Relaxed point defects in Be2SnSiAs4 (I-4)

Each is one defect in a periodic cell, named by the atoms that it adds and removes. Nearby atoms may have rearranged, and its site needn't be the most stable one. Unless it was free, the lattice is the bulk crystal's, which may come from another functional.

V in place of one Si atom (As24Be12Si5Sn6V, charge +1), loosely relaxed in r2SCAN:
48
Lattice="2.737 -8.211 -5.4868 2.737 8.211 -5.4868 8.211 -2.737 5.4868" pbc="T T T"
Be 5.443 -2.703 -8.21
Si 8.208 0.009 -8.222
As 3.995 -3.921 -6.945
As 6.944 -1.545 -6.933
As 4.007 1.555 -6.931
Sn 5.46 -5.46 -5.483
Be 8.194 -2.718 -5.471
Sn 5.454 -0.006 -5.47
As 3.926 -6.965 -4.04
As 7.024 -3.997 -4.036
As 12.484 -3.979 -4.038
As 3.919 -1.502 -4.03
As 9.406 -1.487 -4.036
As 7.064 1.456 -4.033
As 3.911 4.007 -4.017
Be 8.216 -5.478 -2.758
Be 2.697 -0.048 -2.766
V 5.486 2.728 -2.75
Be 2.743 -5.47 -2.749
Si 5.471 -2.745 -2.738
Si 10.945 -2.736 -2.726
Be 8.24 -0.032 -2.728
As 6.751 -6.663 -1.455
As 9.684 -4.292 -1.454
As 6.744 -1.196 -1.453
As 4.202 1.186 -1.484
As 9.684 1.188 -1.463
As 6.747 4.293 -1.476
As 9.689 -9.75 -1.44
As 4.217 -4.298 -1.443
As 1.251 -1.199 -1.434
Sn 8.213 -8.204 0.007
Be 5.508 -5.475 -0.031
Be 10.942 -5.483 -0.01
Sn 2.756 -2.734 -0.003
Sn 8.215 -2.743 -0.003
Be 5.483 -0.039 -0.001
Be 10.917 -0.004 -0.018
Sn 8.217 2.719 0.009
As 6.646 1.244 1.443
As 9.765 -6.731 1.456
As 6.671 -4.221 1.452
As 4.282 -1.252 1.468
As 9.75 -1.258 1.455
Si 8.216 -5.479 2.738
Be 5.515 -2.711 2.728
Si 8.205 0 2.74
Be 8.208 -2.74 5.478

V in place of one Si atom (As24Be12Si5Sn6V, charge -1, atomic moments summing to 1.8 μB), loosely relaxed in r2SCAN:
48
Lattice="2.737 -8.211 -5.4868 2.737 8.211 -5.4868 8.211 -2.737 5.4868" pbc="T T T"
Be 5.462 -2.715 -8.237
Si 8.214 -0.009 -8.227
Be 5.474 2.73 -8.221
As 4.014 -3.923 -6.929
As 6.948 -1.554 -6.93
As 4.001 1.554 -6.908
Sn 5.48 -5.505 -5.495
Be 8.235 -2.712 -5.478
Sn 5.503 0.01 -5.468
Sn 10.944 0.005 -5.484
Sn 5.442 5.465 -5.465
As 7.108 1.436 -4.073
As 3.846 4.033 -4.061
As 3.923 -6.96 -4.024
As 7.017 -3.993 -4.049
As 12.495 -3.982 -4.024
As 3.923 -1.488 -4.048
As 9.409 -1.476 -4.013
Be 8.229 -5.481 -2.783
Be 8.222 -0.015 -2.754
Si 5.461 -2.75 -2.746
Si 10.961 -2.728 -2.725
Be 2.709 -0.034 -2.746
V 5.482 2.728 -2.746
Si 10.933 2.729 -2.741
As 6.767 -6.661 -1.479
As 9.686 -4.289 -1.454
As 1.25 -1.2 -1.453
As 6.73 -1.2 -1.452
As 9.652 1.191 -1.464
As 9.704 -9.735 -1.442
As 4.205 -4.289 -1.43
As 4.159 1.111 -1.426
As 6.785 4.354 -1.409
Be 5.507 -5.505 -0.04
Be 10.949 -5.487 -0.014
Sn 8.211 -2.739 0
Be 0.003 -0.003 -0.006
Be 5.438 -0.046 -0.002
Be 10.916 0.032 -0.029
Sn 8.208 2.766 -0.002
As 6.661 -4.225 1.442
As 9.759 -1.251 1.443
As 6.665 1.24 1.419
As 9.756 -6.733 1.457
As 4.285 -1.286 1.473
Si 8.219 0.018 2.738
Be 5.501 -2.727 2.77

V in place of one Si atom (As24Be12Si5Sn6V, atomic moments summing to 1 μB), loosely relaxed in r2SCAN:
48
Lattice="2.737 -8.211 -5.4868 2.737 8.211 -5.4868 8.211 -2.737 5.4868" pbc="T T T"
Be 5.455 -2.708 -8.214
Si 8.213 0.005 -8.22
Be 5.473 2.734 -8.223
As 4.002 -3.92 -6.931
As 6.953 -1.547 -6.924
As 3.998 1.553 -6.916
Sn 5.463 -5.483 -5.478
Be 8.219 -2.726 -5.48
Sn 5.483 0.013 -5.464
Sn 5.465 5.452 -5.461
Be 2.74 8.204 -5.489
As 7.108 1.459 -4.065
As 3.918 -6.963 -4.023
As 7.02 -3.993 -4.04
As 12.495 -3.984 -4.024
As 3.923 -1.496 -4.043
As 9.412 -1.49 -4.031
As 3.839 4.011 -4.04
Be 8.23 -5.476 -2.774
Be 2.703 -0.051 -2.754
V 5.483 2.733 -2.762
Si 5.465 -2.745 -2.74
Si 10.956 -2.735 -2.725
Be 8.225 -0.027 -2.75
Si 10.939 2.727 -2.741
As 6.77 -6.659 -1.473
As 9.684 -4.287 -1.452
As 6.73 -1.192 -1.453
As 4.158 1.176 -1.467
As 9.659 1.183 -1.47
As 6.79 4.3 -1.452
As 9.702 -9.746 -1.44
As 4.213 -4.295 -1.435
As 1.252 -1.21 -1.434
Sn 8.212 -8.206 0.002
Be 5.52 -5.487 -0.042
Be 10.942 -5.484 -0.01
Sn 8.209 -2.735 -0.004
Be 5.459 -0.024 -0.01
Be 10.91 0.009 -0.026
Sn 8.219 2.744 0.012
As 6.669 -4.219 1.446
As 6.661 1.242 1.43
As 9.759 -6.733 1.459
As 4.278 -1.258 1.46
As 9.751 -1.262 1.451
Be 5.51 -2.709 2.742
Si 8.214 0.008 2.741

Pd in place of one Si atom (As24Be12PdSi5Sn6, charge -2, atomic moments summing to 1.3 μB), relaxed in r2SCAN:
48
Lattice="2.737 -8.211 -5.4868 2.737 8.211 -5.4868 8.211 -2.737 5.4868" pbc="T T T"
Be 5.496 -2.731 -8.242
Si 8.214 -0.009 -8.222
Be 5.468 2.723 -8.214
As 4.035 -3.923 -6.94
As 6.953 -1.551 -6.923
As 4.004 1.552 -6.896
Sn 5.503 -5.559 -5.548
Be 8.27 -2.703 -5.501
Be 8.213 2.709 -5.497
Sn 5.533 0.038 -5.438
Sn 5.418 5.438 -5.435
As 7.025 -4.008 -4.088
As 3.926 -1.495 -4.069
As 3.925 -6.955 -4.016
As 12.513 -3.988 -4.018
As 9.409 -1.459 -4.002
As 7.06 1.508 -4.009
As 3.888 3.968 -4.003
Be 8.223 -5.484 -2.798
Si 5.457 -2.772 -2.774
Be 2.655 -0.085 -2.756
Si 10.975 -2.724 -2.727
Be 8.201 0.014 -2.75
Si 10.909 2.708 -2.737
Pd 5.479 2.738 -2.515
As 9.743 -9.703 -1.459
As 6.759 -6.653 -1.468
As 9.692 -4.293 -1.469
As 1.225 -1.233 -1.457
As 6.716 -1.216 -1.474
As 4.089 1.001 -1.486
As 6.851 4.471 -1.46
As 4.195 -4.29 -1.433
As 9.633 1.19 -1.432
Sn 8.211 -8.21 -0.007
Be 10.956 -5.496 -0.028
Sn 8.209 -2.744 -0.018
Be 5.404 -0.053 -0.039
Be 0.011 0 -0.004
Be 10.936 0.032 0.002
Sn 8.176 2.827 -0.036
As 6.657 -4.218 1.441
As 9.757 -1.267 1.431
As 6.654 1.253 1.384
As 9.753 -6.735 1.457
As 4.283 -1.282 1.471
Si 8.233 0.047 2.705
Be 5.555 -2.678 2.761

Pd in place of one Si atom (As24Be12PdSi5Sn6), loosely relaxed in r2SCAN:
48
Lattice="2.737 -8.211 -5.4868 2.737 8.211 -5.4868 8.211 -2.737 5.4868" pbc="T T T"
Be 5.491 -2.727 -8.168
Be 5.473 2.731 -8.213
As 4.007 -3.912 -6.941
As 6.96 -1.531 -6.906
As 4.013 1.54 -6.904
Be 2.748 -8.208 -5.479
Sn 5.47 -5.523 -5.538
Be 8.238 -2.738 -5.509
Be 2.748 2.714 -5.451
Sn 5.498 0.032 -5.414
Sn 5.46 5.444 -5.421
As 7.016 -4.015 -4.082
As 3.908 -1.506 -4.056
As 3.928 -6.952 -4.015
As 12.513 -3.995 -4.024
As 9.413 -1.486 -4.038
As 7.055 1.534 -3.98
As 3.917 3.948 -3.961
Be 8.204 -5.472 -2.773
Si 5.456 -2.767 -2.772
Be 2.601 -0.116 -2.766
Si 5.477 -8.195 -2.725
Si 10.968 -2.741 -2.711
Be 8.209 -0.008 -2.691
Si 10.926 2.703 -2.723
Pd 5.488 2.734 -2.473
As 4.042 1.024 -1.555
As 9.681 -4.295 -1.467
As 6.713 -1.215 -1.476
As 6.895 4.469 -1.535
As 9.75 -9.692 -1.442
As 6.737 -6.647 -1.426
As 4.202 -4.288 -1.43
As 1.216 -1.253 -1.41
As 9.67 1.176 -1.408
Be 5.432 -0.005 -0.07
Sn 8.224 -8.2 0.005
Be 10.936 -5.494 -0.021
Be 5.477 -5.445 0.022
Sn 8.203 -2.742 -0.027
Sn 8.197 2.797 -0.024
As 9.738 -1.28 1.441
As 6.635 1.272 1.392
As 9.76 -6.733 1.474
As 6.683 -4.202 1.461
As 4.291 -1.227 1.458
Be 5.602 -2.621 2.724
Si 8.22 0.048 2.7

Pd in place of one Si atom (As24Be12PdSi5Sn6, charge +2), relaxed in r2SCAN:
48
Lattice="2.737 -8.211 -5.4868 2.737 8.211 -5.4868 8.211 -2.737 5.4868" pbc="T T T"
Be 5.45 -2.72 -8.157
Si 8.199 0 -8.223
As 3.988 -3.94 -6.929
As 6.952 -1.562 -6.93
As 4.023 1.55 -6.932
Sn 5.461 -5.485 -5.49
Be 8.173 -2.747 -5.466
Sn 5.487 0.004 -5.454
Be 2.741 2.717 -5.486
As 9.422 -1.508 -4.059
As 3.91 -6.969 -4.028
As 7.008 -4.01 -4.034
As 12.517 -3.993 -4.044
As 3.933 -1.492 -4.042
As 7.133 1.44 -4.027
As 3.857 4.043 -4.021
Be 8.209 -5.472 -2.755
Be 2.708 -0.019 -2.812
Pd 5.507 2.736 -2.756
Be 2.742 -5.468 -2.747
Si 10.966 -2.75 -2.705
Si 5.469 -2.743 -2.744
Be 8.259 -0.044 -2.69
As 9.689 -4.302 -1.462
As 6.756 -1.211 -1.459
As 4.185 1.138 -1.474
As 9.707 1.21 -1.454
As 9.674 -9.751 -1.432
As 6.727 -6.666 -1.447
As 4.202 -4.287 -1.442
As 1.275 -1.165 -1.443
As 6.79 4.363 -1.447
Sn 8.214 -8.189 0.008
Be 10.94 -5.484 -0.011
Be 5.493 -5.432 -0.021
Sn 2.738 -2.724 0.002
Sn 8.228 -2.747 -0.016
Be 5.51 -0.013 -0.035
Sn 8.212 2.726 0.011
As 9.752 -1.253 1.444
As 6.647 1.244 1.439
As 9.769 -6.722 1.464
As 6.683 -4.204 1.459
As 4.282 -1.239 1.452
Si 8.229 -5.459 2.737
Be 5.5 -2.706 2.702
Si 8.203 -0.006 2.731
Be 8.21 -2.738 5.469

Pd in place of one Si atom (As24Be12PdSi5Sn6, charge -4), loosely relaxed in r2SCAN:
48
Lattice="2.737 -8.211 -5.4868 2.737 8.211 -5.4868 8.211 -2.737 5.4868" pbc="T T T"
Be 5.522 -2.778 -8.283
Si 8.198 -0.034 -8.223
Be 5.452 2.729 -8.197
As 4.04 -3.919 -6.918
As 6.951 -1.592 -6.926
As 3.99 1.579 -6.879
Sn 5.505 -5.579 -5.525
Be 2.75 -2.732 -5.505
Be 8.277 -2.691 -5.481
Sn 10.935 -0.007 -5.486
Sn 5.587 0.066 -5.451
Sn 5.346 5.419 -5.426
As 7.022 -3.999 -4.072
As 3.941 -1.453 -4.07
As 7.155 1.457 -4.068
As 3.884 -6.963 -3.984
As 12.545 -4.013 -4.009
As 9.427 -1.481 -3.976
As 3.913 3.914 -3.992
Be 8.243 -5.487 -2.81
Si 5.456 -2.754 -2.764
Be 8.233 0.006 -2.783
Si 11.018 -2.727 -2.732
Be 2.708 -0.013 -2.745
Si 10.894 2.742 -2.736
Be 8.211 5.485 -2.687
Pd 5.556 2.635 -2.623
As 9.712 -9.734 -1.454
As 6.781 -6.657 -1.505
As 9.697 -4.274 -1.458
As 1.237 -1.176 -1.498
As 6.714 -1.185 -1.471
As 4.18 -4.275 -1.432
As 4.15 1.055 -1.443
As 9.613 1.207 -1.446
As 6.749 4.429 -1.428
Be 5.491 -5.527 -0.06
Sn 8.135 2.85 -0.062
Sn 8.19 -2.721 0.003
Be 5.381 -0.057 -0.008
Be 0.009 -0.004 -0.003
Be 10.912 0.09 -0.006
As 6.616 -4.224 1.428
As 9.764 -1.221 1.43
As 6.659 1.248 1.392
As 9.742 -6.712 1.453
As 4.261 -1.323 1.473
Si 8.222 0.046 2.737

Pd in place of one Si atom (As24Be12PdSi5Sn6, charge -3, atomic moments summing to 0.7 μB), relaxed in r2SCAN:
48
Lattice="2.737 -8.211 -5.4868 2.737 8.211 -5.4868 8.211 -2.737 5.4868" pbc="T T T"
Be 5.448 -2.669 -8.263
Si 8.202 0.002 -8.216
Be 5.458 2.732 -8.188
As 4.031 -3.912 -6.936
As 6.927 -1.533 -6.921
As 4.003 1.578 -6.85
Sn 5.53 -5.569 -5.586
Be 2.742 -8.189 -5.483
Be 2.744 -2.76 -5.501
Be 8.26 -2.682 -5.501
Sn 10.931 0.007 -5.478
Be 8.204 2.682 -5.466
Sn 5.568 0.07 -5.394
Sn 5.363 5.434 -5.388
As 7.014 -4.002 -4.085
As 3.93 -1.492 -4.06
As 3.924 -6.926 -4.012
As 12.488 -3.945 -4.008
As 9.411 -1.469 -3.979
As 7.101 1.48 -3.94
As 3.81 4.032 -3.949
Be 8.22 -5.478 -2.799
Be 8.221 -0.015 -2.762
Si 5.442 -2.783 -2.749
Si 10.978 -2.7 -2.701
Be 2.662 -0.073 -2.746
Si 10.896 2.72 -2.716
Pd 5.446 2.753 -2.565
As 9.724 -9.693 -1.454
As 6.758 -6.642 -1.466
As 9.691 -4.288 -1.455
As 1.222 -1.21 -1.455
As 6.719 -1.228 -1.463
As 4.129 0.994 -1.498
As 6.789 4.473 -1.466
As 4.168 -4.289 -1.39
As 9.612 1.197 -1.427
Sn 8.156 2.865 -0.055
Sn 8.201 -2.748 0.009
Be 5.396 -0.066 -0.037
Be 10.918 0.085 0.03
As 9.751 -1.248 1.444
As 6.651 1.264 1.374
As 9.742 -6.728 1.473
As 6.638 -4.22 1.459
As 4.27 -1.281 1.48
Si 8.22 0.063 2.713
Be 5.52 -2.679 2.787

Pd in place of one Si atom (As24Be12PdSi5Sn6, charge -1, atomic moments summing to 0.7 μB), relaxed in r2SCAN:
48
Lattice="2.737 -8.211 -5.4868 2.737 8.211 -5.4868 8.211 -2.737 5.4868" pbc="T T T"
Be 5.462 -2.686 -8.205
Si 8.206 0.018 -8.215
Be 5.466 2.738 -8.202
As 4.006 -3.903 -6.939
As 6.933 -1.514 -6.907
As 4.008 1.555 -6.881
Sn 5.481 -5.535 -5.561
Be 2.736 -8.193 -5.481
Be 8.237 -2.715 -5.521
Sn 5.512 0.048 -5.393
Be 8.19 2.74 -5.445
Be 2.741 2.76 -5.441
Sn 5.425 5.452 -5.406
As 7.008 -4.01 -4.087
As 3.904 -1.504 -4.055
As 3.924 -6.937 -4.017
As 12.492 -3.969 -4.021
As 9.404 -1.481 -4.021
As 7.067 1.498 -3.932
As 3.874 4.007 -3.938
Be 8.199 -5.471 -2.78
Si 5.447 -2.771 -2.762
Be 2.605 -0.109 -2.761
Si 10.963 -2.722 -2.711
Be 8.217 -0.022 -2.711
Si 10.906 2.71 -2.718
Pd 5.47 2.742 -2.471
As 9.679 -4.289 -1.464
As 6.715 -1.223 -1.466
As 4.062 0.999 -1.541
As 6.861 4.489 -1.524
As 9.734 -9.68 -1.444
As 6.728 -6.638 -1.43
As 4.185 -4.283 -1.407
As 1.206 -1.239 -1.421
As 9.651 1.182 -1.406
Be 5.416 -0.022 -0.069
Sn 8.204 -8.195 0.011
Be 10.931 -5.493 -0.02
Sn 8.203 -2.744 -0.012
Sn 8.177 2.828 -0.042
As 9.736 -1.264 1.444
As 6.634 1.276 1.383
As 9.746 -6.727 1.478
As 6.664 -4.202 1.462
As 4.283 -1.233 1.459
Be 5.579 -2.627 2.736
Si 8.213 0.061 2.704

Pd in place of one Si atom (As24Be12PdSi5Sn6, charge +1, atomic moments summing to 0.6 μB), loosely relaxed in r2SCAN:
48
Lattice="2.737 -8.211 -5.4868 2.737 8.211 -5.4868 8.211 -2.737 5.4868" pbc="T T T"
Be 5.461 -2.724 -8.161
Si 8.201 0.01 -8.218
Be 5.469 2.737 -8.223
As 3.986 -3.923 -6.935
As 6.947 -1.544 -6.919
As 4.011 1.545 -6.918
Sn 5.448 -5.499 -5.501
Be 8.194 -2.74 -5.488
Be 2.736 2.716 -5.47
Sn 5.464 5.472 -5.458
Sn 5.486 0.021 -5.435
As 7.004 -4.009 -4.056
As 9.411 -1.494 -4.051
As 3.909 -6.962 -4.018
As 12.507 -3.993 -4.032
As 3.913 -1.495 -4.049
As 7.098 1.487 -4.019
As 3.88 4.003 -3.998
Be 8.202 -5.47 -2.768
Si 5.454 -2.75 -2.756
Be 2.648 -0.064 -2.788
Si 10.958 -2.744 -2.708
Be 8.227 -0.023 -2.693
Si 10.94 2.733 -2.742
Pd 5.489 2.728 -2.634
As 9.676 -4.296 -1.465
As 6.726 -1.208 -1.467
As 4.095 1.081 -1.493
As 6.836 4.414 -1.483
As 9.703 -9.724 -1.437
As 6.732 -6.656 -1.442
As 4.197 -4.289 -1.437
As 1.239 -1.206 -1.428
As 9.686 1.193 -1.436
Sn 8.214 -8.191 0.006
Be 10.928 -5.486 -0.015
Be 5.486 -5.441 -0.009
Sn 8.213 -2.74 -0.024
Be 5.462 -0.012 -0.045
Sn 8.202 2.757 -0.004
As 9.738 -1.264 1.444
As 6.634 1.258 1.415
As 9.758 -6.727 1.47
As 6.676 -4.201 1.453
As 4.278 -1.237 1.458
Be 5.541 -2.668 2.711
Si 8.202 0.021 2.716
Be 8.209 -2.736 5.483

Mn in place of one Si atom (As24Be12MnSi5Sn6, charge +3, atomic moments summing to 2.4 μB), loosely relaxed in r2SCAN:
48
Lattice="2.737 -8.211 -5.4868 2.737 8.211 -5.4868 8.211 -2.737 5.4868" pbc="T T T"
Be 5.468 -0.011 -10.947
Be 5.439 -2.697 -8.201
Si 8.197 -0.005 -8.213
Be 5.473 2.728 -8.224
As 3.99 -3.916 -6.944
As 6.933 -1.549 -6.942
As 4.011 1.549 -6.938
Sn 5.466 -5.462 -5.464
Be 2.725 -2.73 -5.451
Be 8.194 -2.733 -5.481
Sn 5.488 0.014 -5.46
Sn 10.941 0.003 -5.462
Sn 5.466 5.461 -5.457
As 3.925 -6.974 -4.053
As 9.409 -1.51 -4.053
As 7.023 -3.984 -4.034
As 12.481 -3.988 -4.049
As 3.932 -1.49 -4.037
As 7.099 1.448 -4.02
As 3.879 4.02 -3.998
Be 8.213 -5.466 -2.752
Be 2.712 -0.035 -2.763
Mn 5.486 2.714 -2.777
Si 5.475 -2.736 -2.727
Si 10.96 -2.737 -2.728
Be 8.257 -0.036 -2.721
Si 10.945 2.732 -2.737
As 6.749 -6.663 -1.483
As 4.202 -4.299 -1.469
As 9.683 -4.299 -1.473
As 1.263 -1.181 -1.465
As 6.749 -1.186 -1.455
As 4.186 1.167 -1.498
As 9.689 1.189 -1.463
As 6.749 4.306 -1.503
Be 5.493 -5.471 -0.002
Sn 8.23 -2.733 0.016
Be 5.498 -0.031 0.026
Be 10.941 -0.001 -0.01
Sn 8.204 2.735 -0.004
As 9.767 -6.729 1.442
As 6.684 -4.228 1.423
As 4.271 -1.244 1.442
As 6.646 1.248 1.442
As 9.762 -1.244 1.459
Be 5.498 -2.735 2.726
Si 8.195 0.001 2.749
As 6.932 -1.561 4.021

Mn in place of one Si atom (As24Be12MnSi5Sn6, charge +1, atomic moments summing to 2.4 μB), loosely relaxed in r2SCAN:
48
Lattice="2.737 -8.211 -5.4868 2.737 8.211 -5.4868 8.211 -2.737 5.4868" pbc="T T T"
Be 5.44 -2.707 -8.187
Si 8.205 0.004 -8.228
As 3.991 -3.929 -6.933
As 6.945 -1.545 -6.929
As 4.01 1.548 -6.929
Sn 5.466 -5.484 -5.497
Be 8.186 -2.731 -5.475
Sn 5.482 0.009 -5.456
Sn 5.471 5.473 -5.479
As 3.921 -6.966 -4.038
As 7.011 -4.003 -4.041
As 12.494 -3.986 -4.042
As 3.925 -1.494 -4.038
As 9.41 -1.498 -4.047
As 7.084 1.462 -4.012
As 3.882 4.02 -4.01
Be 8.212 -5.476 -2.762
Be 2.698 -0.037 -2.785
Mn 5.485 2.737 -2.751
Be 2.743 -5.475 -2.748
Si 5.47 -2.744 -2.743
Si 10.953 -2.742 -2.72
Be 8.247 -0.042 -2.712
As 6.742 -6.665 -1.455
As 9.684 -4.295 -1.458
As 6.747 -1.208 -1.451
As 4.195 1.165 -1.483
As 9.686 1.197 -1.454
As 6.762 4.32 -1.47
As 9.682 -9.751 -1.438
As 4.208 -4.29 -1.442
As 1.262 -1.191 -1.436
Sn 8.212 -8.203 0.005
Be 5.498 -5.462 -0.029
Be 10.937 -5.484 -0.009
Sn 8.217 -2.75 -0.008
Be 5.49 -0.026 -0.015
Be 10.933 -0.011 -0.011
Sn 8.206 2.738 0.003
As 9.748 -1.259 1.446
As 6.654 1.244 1.437
As 9.763 -6.731 1.461
As 6.675 -4.22 1.454
As 4.281 -1.252 1.457
Si 8.218 -5.473 2.742
Be 5.507 -2.711 2.715
Si 8.206 -0.002 2.737
Be 8.208 -2.74 5.473

Mn in place of one Si atom (As24Be12MnSi5Sn6, charge -1, atomic moments summing to 3.8 μB), relaxed in r2SCAN:
48
Lattice="2.737 -8.211 -5.4868 2.737 8.211 -5.4868 8.211 -2.737 5.4868" pbc="T T T"
Be 5.481 -2.748 -8.235
Si 8.215 -0.015 -8.219
Be 5.47 2.728 -8.222
As 4.024 -3.93 -6.922
As 6.956 -1.563 -6.925
As 3.987 1.559 -6.921
Sn 5.477 -5.532 -5.49
Be 2.748 -2.743 -5.501
Be 8.235 -2.739 -5.485
Sn 5.493 0.027 -5.476
Sn 5.436 5.462 -5.474
As 7.015 -4.003 -4.051
As 7.095 1.487 -4.098
As 3.849 4.001 -4.105
As 3.916 -6.971 -4.008
As 12.51 -3.989 -4.01
As 3.93 -1.479 -4.045
As 9.402 -1.475 -4.026
Be 8.233 -5.479 -2.78
Si 5.468 -2.743 -2.751
Be 8.183 0.014 -2.751
Si 10.959 -2.732 -2.727
Be 2.711 -0.023 -2.732
Mn 5.462 2.745 -2.71
Si 10.932 2.73 -2.744
As 6.771 -6.665 -1.476
As 9.686 -4.284 -1.453
As 1.248 -1.2 -1.464
As 9.632 1.196 -1.475
As 9.717 -9.735 -1.44
As 4.205 -4.28 -1.449
As 6.718 -1.189 -1.45
As 4.15 1.096 -1.412
As 6.831 4.335 -1.42
Sn 8.217 -8.209 0.001
Be 5.51 -5.478 -0.05
Sn 8.214 -2.725 -0.005
Be 0.011 -0.011 -0.003
Be 5.412 -0.047 0.014
Be 10.895 0.032 -0.046
Sn 8.217 2.767 0.021
As 6.669 -4.213 1.438
As 9.764 -1.249 1.444
As 6.663 1.238 1.431
As 9.761 -6.728 1.458
As 4.28 -1.303 1.49
Si 8.227 0.018 2.739
Be 5.518 -2.729 2.779

Mn in place of one Si atom (As24Be12MnSi5Sn6, charge -3, atomic moments summing to 4 μB), loosely relaxed in r2SCAN:
48
Lattice="2.737 -8.211 -5.4868 2.737 8.211 -5.4868 8.211 -2.737 5.4868" pbc="T T T"
Be 5.469 -2.724 -8.266
Si 8.213 -0.02 -8.22
Be 5.469 2.724 -8.21
As 4.018 -3.914 -6.93
As 6.96 -1.586 -6.939
As 3.994 1.569 -6.901
Sn 5.487 -5.538 -5.497
Be 2.747 -2.748 -5.501
Be 8.262 -2.708 -5.478
Sn 5.534 0.015 -5.472
Sn 10.943 0.006 -5.481
Sn 5.418 5.456 -5.464
As 7.033 -3.988 -4.055
As 7.124 1.443 -4.09
As 3.81 4.03 -4.078
As 3.9 -6.972 -4
As 12.513 -3.962 -4.005
As 3.92 -1.488 -4.046
As 9.4 -1.48 -3.991
Be 8.236 -5.483 -2.796
Be 8.214 0 -2.783
Si 5.463 -2.752 -2.747
Si 10.963 -2.719 -2.72
Be 2.72 -0.027 -2.731
Mn 5.472 2.736 -2.741
Si 10.923 2.732 -2.746
Be 8.229 5.478 -2.689
As 6.772 -6.646 -1.501
As 9.696 -4.302 -1.456
As 1.237 -1.183 -1.474
As 6.72 -1.185 -1.458
As 9.634 1.189 -1.474
As 9.721 -9.741 -1.449
As 4.208 -4.302 -1.436
As 4.161 1.075 -1.41
As 6.787 4.377 -1.393
Be 5.508 -5.523 -0.049
Sn 8.204 -2.737 0.004
Be 5.414 -0.064 0.003
Be 0.007 0.001 -0.006
Be 10.903 0.055 -0.038
Sn 8.202 2.793 0.003
As 6.633 -4.233 1.446
As 9.781 -1.24 1.443
As 6.656 1.232 1.42
As 9.776 -6.718 1.466
As 4.293 -1.298 1.491
Si 8.23 0.021 2.735

Mn in place of one Si atom (As24Be12MnSi5Sn6, charge -2, atomic moments summing to 4.4 μB), relaxed in r2SCAN:
48
Lattice="2.737 -8.211 -5.4868 2.737 8.211 -5.4868 8.211 -2.737 5.4868" pbc="T T T"
Be 5.47 -2.715 -8.265
Si 8.215 -0.018 -8.225
Be 5.467 2.726 -8.211
As 4.029 -3.923 -6.927
As 6.95 -1.563 -6.934
As 3.998 1.555 -6.898
Sn 5.494 -5.537 -5.509
Be 2.749 -2.749 -5.501
Be 8.259 -2.704 -5.478
Sn 5.531 0.021 -5.463
Sn 10.947 -0.003 -5.483
Sn 5.412 5.451 -5.458
As 7.019 -3.998 -4.058
As 3.933 -1.484 -4.05
As 7.118 1.436 -4.082
As 3.813 4.041 -4.075
As 3.921 -6.957 -4.011
As 12.499 -3.971 -4.011
As 9.41 -1.466 -3.994
Be 8.239 -5.484 -2.795
Be 8.211 -0.002 -2.779
Si 5.464 -2.755 -2.747
Si 10.964 -2.72 -2.727
Be 2.714 -0.033 -2.731
Mn 5.47 2.741 -2.737
Si 10.922 2.725 -2.738
Be 8.235 5.478 -2.693
As 6.781 -6.663 -1.492
As 9.69 -4.286 -1.452
As 1.246 -1.203 -1.466
As 6.728 -1.2 -1.453
As 9.626 1.195 -1.466
As 9.716 -9.729 -1.447
As 4.2 -4.289 -1.431
As 4.151 1.075 -1.416
As 6.792 4.383 -1.396
Be 5.506 -5.526 -0.044
Sn 8.204 -2.738 0.004
Be 5.414 -0.061 0.002
Be 0.01 -0.002 -0.004
Be 10.905 0.053 -0.033
Sn 8.198 2.8 -0.008
As 6.651 -4.23 1.442
As 9.764 -1.251 1.44
As 6.674 1.239 1.413
As 9.756 -6.73 1.459
As 4.279 -1.307 1.482
Si 8.23 0.025 2.738

Mn in place of one Si atom (As24Be12MnSi5Sn6, atomic moments summing to 3.1 μB), relaxed in r2SCAN:
48
Lattice="2.737 -8.211 -5.4868 2.737 8.211 -5.4868 8.211 -2.737 5.4868" pbc="T T T"
Be 5.46 -2.715 -8.191
Be 5.476 2.731 -8.22
As 3.995 -3.915 -6.936
As 6.949 -1.536 -6.92
As 4.009 1.544 -6.912
Sn 5.456 -5.506 -5.509
Be 8.217 -2.737 -5.501
Sn 5.489 0.02 -5.433
Sn 5.468 5.451 -5.449
As 7.01 -4.006 -4.065
As 3.921 -6.963 -4.018
As 12.499 -3.988 -4.031
As 3.91 -1.497 -4.046
As 9.417 -1.497 -4.042
As 7.1 1.483 -4.037
As 3.879 3.997 -4.007
Be 8.216 -5.474 -2.782
Si 5.458 -2.753 -2.759
Si 5.479 -8.205 -2.734
Si 10.961 -2.741 -2.717
Be 2.656 -0.072 -2.749
Be 8.23 -0.026 -2.725
Mn 5.493 2.726 -2.66
Si 10.936 2.716 -2.738
As 6.762 -6.658 -1.459
As 9.677 -4.289 -1.462
As 6.723 -1.203 -1.472
As 4.104 1.113 -1.506
As 6.835 4.377 -1.495
As 9.723 -9.723 -1.446
As 4.212 -4.294 -1.436
As 1.236 -1.234 -1.426
As 9.671 1.176 -1.445
Sn 8.221 -8.204 0.003
Be 5.51 -5.474 -0.02
Be 10.934 -5.484 -0.016
Sn 8.206 -2.736 -0.02
Be 0.007 -0.004 -0.003
Be 5.444 -0.017 -0.043
Be 10.933 -0.006 0.006
Sn 8.209 2.765 -0.013
As 6.679 -4.213 1.447
As 9.744 -1.271 1.444
As 6.648 1.255 1.406
As 9.763 -6.734 1.466
As 4.288 -1.249 1.459
Be 5.55 -2.678 2.734
Si 8.214 0.026 2.717
